Relaxed structures from a DFT study of one H2 molecule on free-standing monolayer h-BN with a four-atom hole (one N and its three neighbours) whose 6 rim atoms each carry one H

They can include metastable forms, forms that only their symmetry keeps from distorting, and reference structures, such as a clean host or a free molecule. Many lattices were held, and may come from another functional. Learned potentials proposed many of the starting structures, and made any amorphous part.

A sheet (33 B, 8 H and 35 N atoms), relaxed in r2SCAN+rVV10:
76
Lattice="14.9898 0 0 -7.4949 12.9816 0 0 0 14" pbc="T T F"
H 1.268 1.386 5.16
N 1.257 2.32 5.537
H 13.707 1.276 5.576
N -1.258 2.257 5.815
B -0.003 2.952 5.8
B 2.513 2.916 5.92
N 3.744 2.16 6.092
N 0.005 4.352 6.137
B 4.999 2.878 6.235
B 12.499 2.882 6.215
N 2.51 4.34 6.161
B 1.259 5.06 6.213
B 3.759 0.718 6.258
B 6.258 0.713 6.306
N 6.253 2.157 6.309
N -2.491 4.323 6.344
N 5.005 4.321 6.322
B 3.757 5.047 6.322
B -1.245 5.051 6.302
H 7.948 11.271 6.324
N -2.484 12.973 6.284
N 8.758 2.153 6.448
B 7.505 2.875 6.404
N -1.243 6.486 6.42
N 1.256 6.49 6.369
B 0.006 7.206 6.418
N -1.237 10.808 6.418
B -2.482 11.53 6.39
B 0.009 11.53 6.423
N -4.934 12.938 6.437
N 0.011 12.973 6.374
B 8.755 0.71 6.452
N 11.276 2.139 6.466
B 10.016 2.866 6.464
N 7.503 4.317 6.465
N 10.005 4.312 6.479
B 6.253 5.039 6.465
B 8.753 5.037 6.524
B 11.253 5.037 6.474
N 3.754 6.482 6.464
B -2.491 7.2 6.501
B 2.504 7.203 6.463
N -2.488 8.64 6.505
N 0.005 8.646 6.462
B -3.736 9.358 6.535
B -1.242 9.366 6.462
B 1.252 9.365 6.507
N -6.181 10.779 6.5
N -3.718 10.795 6.463
N 1.252 10.807 6.504
B -4.961 11.514 6.466
H 1.707 0.455 6.627
N -3.739 6.477 6.55
N 6.251 6.478 6.609
N 8.748 6.48 6.619
B 4.998 7.197 6.608
B 10.002 7.198 6.62
N -4.987 8.639 6.642
N 2.498 8.64 6.556
B 2.494 11.526 6.624
N 2.502 12.969 6.582
B 11.244 0.708 6.715
B 7.497 7.206 6.695
B 3.738 9.354 6.714
B 8.748 9.36 6.674
N 4.987 8.629 6.769
N 7.492 8.652 6.841
N 3.723 10.793 6.79
B 6.221 9.34 7.012
B 4.931 11.5 7.128
N 4.906 12.934 7.118
H 13.234 0.462 7.373
N 6.108 10.725 7.395
H 6.919 11.184 7.78
H 0.196 1.463 8.391
H 0.373 0.897 8.84

A sheet (33 B, 8 H and 35 N atoms), relaxed in r2SCAN+rVV10:
76
Lattice="14.9898 0 0 -7.4949 12.9816 0 0 0 14" pbc="T T F"
H 1.266 1.386 5.14
N 1.256 2.32 5.521
H 13.705 1.275 5.561
N -1.26 2.255 5.802
B -0.005 2.951 5.786
B 2.511 2.914 5.907
N 3.742 2.158 6.078
N 0.003 4.35 6.126
B 3.757 0.715 6.242
B 4.997 2.876 6.226
B 12.497 2.88 6.206
N 2.509 4.338 6.151
B 1.257 5.057 6.204
B 6.257 0.71 6.296
N 6.251 2.154 6.302
N -2.492 4.32 6.335
N 5.004 4.319 6.315
B -1.246 5.048 6.293
B 3.755 5.044 6.315
H 7.945 11.267 6.304
N -2.486 12.97 6.27
B 8.753 0.707 6.445
N 8.757 2.15 6.443
B 7.503 2.872 6.399
N -1.244 6.483 6.412
N 1.255 6.487 6.363
B 0.005 7.204 6.41
N -3.72 10.793 6.445
N -1.238 10.805 6.407
B -4.963 11.511 6.446
B -2.483 11.527 6.375
B 0.008 11.527 6.415
N -4.936 12.935 6.415
N 0.01 12.97 6.366
N 11.275 2.136 6.457
B 10.014 2.864 6.458
N 7.502 4.314 6.46
N 10.004 4.31 6.473
B 6.251 5.036 6.46
B 8.751 5.034 6.519
B 11.251 5.035 6.466
N 3.752 6.479 6.46
N 11.249 6.475 6.541
B -2.492 7.198 6.491
B 2.503 7.201 6.459
N -2.49 8.638 6.493
N 0.004 8.643 6.455
B -3.738 9.355 6.52
B -1.244 9.363 6.452
B 1.251 9.363 6.502
N -6.183 10.775 6.479
N 1.251 10.804 6.498
H 1.705 0.452 6.604
N 6.249 6.475 6.604
N 8.747 6.478 6.613
B 4.997 7.194 6.604
B 10 7.195 6.611
N 2.497 8.637 6.554
N 10.001 8.636 6.629
B 2.493 11.523 6.618
N 2.5 12.966 6.575
B 11.242 0.705 6.707
B 7.496 7.203 6.689
B 3.737 9.351 6.71
B 8.746 9.357 6.659
N 4.986 8.627 6.764
N 7.49 8.649 6.83
N 3.722 10.79 6.785
B 6.221 9.338 7.003
B 4.931 11.498 7.119
N 4.905 12.933 7.108
H 13.233 0.46 7.362
N 6.109 10.723 7.384
H 6.921 11.183 7.765
H 0.191 1.487 8.324
H 0.349 0.994 8.86

A sheet (33 B, 8 H and 35 N atoms), relaxed in r2SCAN+rVV10:
76
Lattice="14.9898 0 0 -7.4949 12.9816 0 0 0 14" pbc="T T F"
H 6.888 12.212 5.159
H 6.332 12.087 5.638
H 1.268 1.392 6.221
H 13.712 1.287 6.627
N 1.261 2.326 6.599
N -1.254 2.264 6.878
B 0.001 2.959 6.864
B 2.517 2.922 6.978
N 3.748 2.167 7.152
N 2.515 4.348 7.214
N 0.009 4.361 7.194
B 3.763 0.726 7.324
B 5.003 2.886 7.294
B 12.504 2.89 7.278
B 1.263 5.067 7.267
N 5.014 0 7.354
N 7.51 -0.001 7.44
B 6.262 0.721 7.372
N 6.256 2.165 7.372
N -2.486 4.33 7.405
N 5.01 4.329 7.376
B -1.24 5.059 7.36
B 3.761 5.055 7.373
N 1.261 6.498 7.42
H 7.954 11.277 7.379
B 8.758 0.718 7.517
N 11.28 2.147 7.528
N 8.762 2.161 7.512
B 7.509 2.883 7.466
B 10.02 2.874 7.527
N 7.508 4.325 7.523
N 10.01 4.32 7.541
B 6.257 5.047 7.52
B 11.258 5.045 7.535
N -1.238 6.494 7.477
N 3.758 6.49 7.513
B 0.01 7.214 7.472
B 2.508 7.212 7.514
N 0.01 8.654 7.519
B -1.238 9.374 7.524
N -3.714 10.804 7.535
N -1.232 10.816 7.484
B -4.957 11.522 7.536
B -2.478 11.538 7.46
B 0.013 11.538 7.488
N -4.93 12.946 7.505
B 8.757 5.045 7.584
N -3.734 6.485 7.612
B -2.486 7.208 7.561
N -2.484 8.648 7.569
N 2.503 8.648 7.61
B -3.732 9.366 7.603
B 1.257 9.373 7.563
N -6.177 10.786 7.567
N 1.256 10.815 7.565
N 2.505 12.977 7.648
H 1.709 0.464 7.682
N 6.255 6.486 7.662
N 8.753 6.488 7.679
B 5.003 7.205 7.66
B 10.006 7.206 7.683
N -4.983 8.646 7.708
B 8.753 9.367 7.738
B 2.498 11.534 7.686
B 11.247 0.716 7.779
B 7.501 7.213 7.753
N 4.991 8.637 7.822
B 3.742 9.362 7.769
N 7.495 8.659 7.9
N 3.727 10.801 7.85
B 6.225 9.347 8.07
B 4.935 11.507 8.193
N 4.91 12.942 8.182
H 13.24 0.471 8.425
N 6.112 10.731 8.457
H 6.924 11.187 8.841
